Relaxed point defects in Ca2SeS (P-6m2)

Each is one defect in a periodic cell, named by the atoms that it adds and removes. Nearby atoms may have rearranged, and its site needn't be the most stable one. Unless it was free, the lattice is the bulk crystal's, which may come from another functional.

Na in place of one Ca atom (Ca23NaS12Se12, charge +1), relaxed in r2SCAN:
48
Lattice="8.0861 0 -7.0373 -4.0431 7.0028 -7.0373 4.0431 7.0028 7.0373" pbc="T T T"
Na 4.023 6.748 -12.444
S 2.978 8.464 -10.591
S 5.115 8.469 -10.583
Ca 6.088 3.469 -8.853
Ca -0.131 6.885 -8.775
Ca 5.964 10.605 -8.796
Ca 4.045 6.753 -8.717
Se 8.038 9.327 -7.099
Se 4.087 2.325 -6.967
Se 2 5.782 -7.029
Se 6.128 5.865 -7.042
Se 0.006 9.275 -7.048
Se 4.017 9.298 -6.98
Ca 6.164 3.594 -5.298
Ca 0.048 6.901 -5.303
Ca 2.041 3.454 -5.225
Ca 4.055 6.992 -5.208
Ca 8.098 7.082 -5.209
Ca 1.987 10.47 -5.224
Ca 6.061 10.521 -5.226
S 2.102 1.134 -3.514
S 4.09 4.606 -3.523
S -0.015 4.712 -3.533
S 8.079 4.822 -3.533
S 1.936 8.136 -3.526
S 6.025 8.175 -3.516
S -0.053 11.599 -3.518
S 8.077 11.571 -3.461
S 4.055 11.7 -3.513
Ca 2.049 3.473 -1.814
Ca 6.137 3.583 -1.763
Ca 4.057 6.998 -1.806
Ca 8.084 7.062 -1.818
Ca 6.069 10.442 -1.792
Ca 1.994 10.474 -1.802
Ca 0.123 6.914 -1.728
Se 0.026 2.358 -0.077
Se 6.027 5.832 0.007
Se 10.031 5.843 -0.01
Se 2.064 5.851 0.003
Se 4.035 9.311 0.013
Se 2.025 12.775 -0.007
Ca 1.951 3.584 1.74
Ca 7.999 6.909 1.721
Ca 4.04 6.996 1.844
Ca 1.986 10.495 1.807
S 2.055 8.173 3.518
Ca 4.015 6.991 5.297
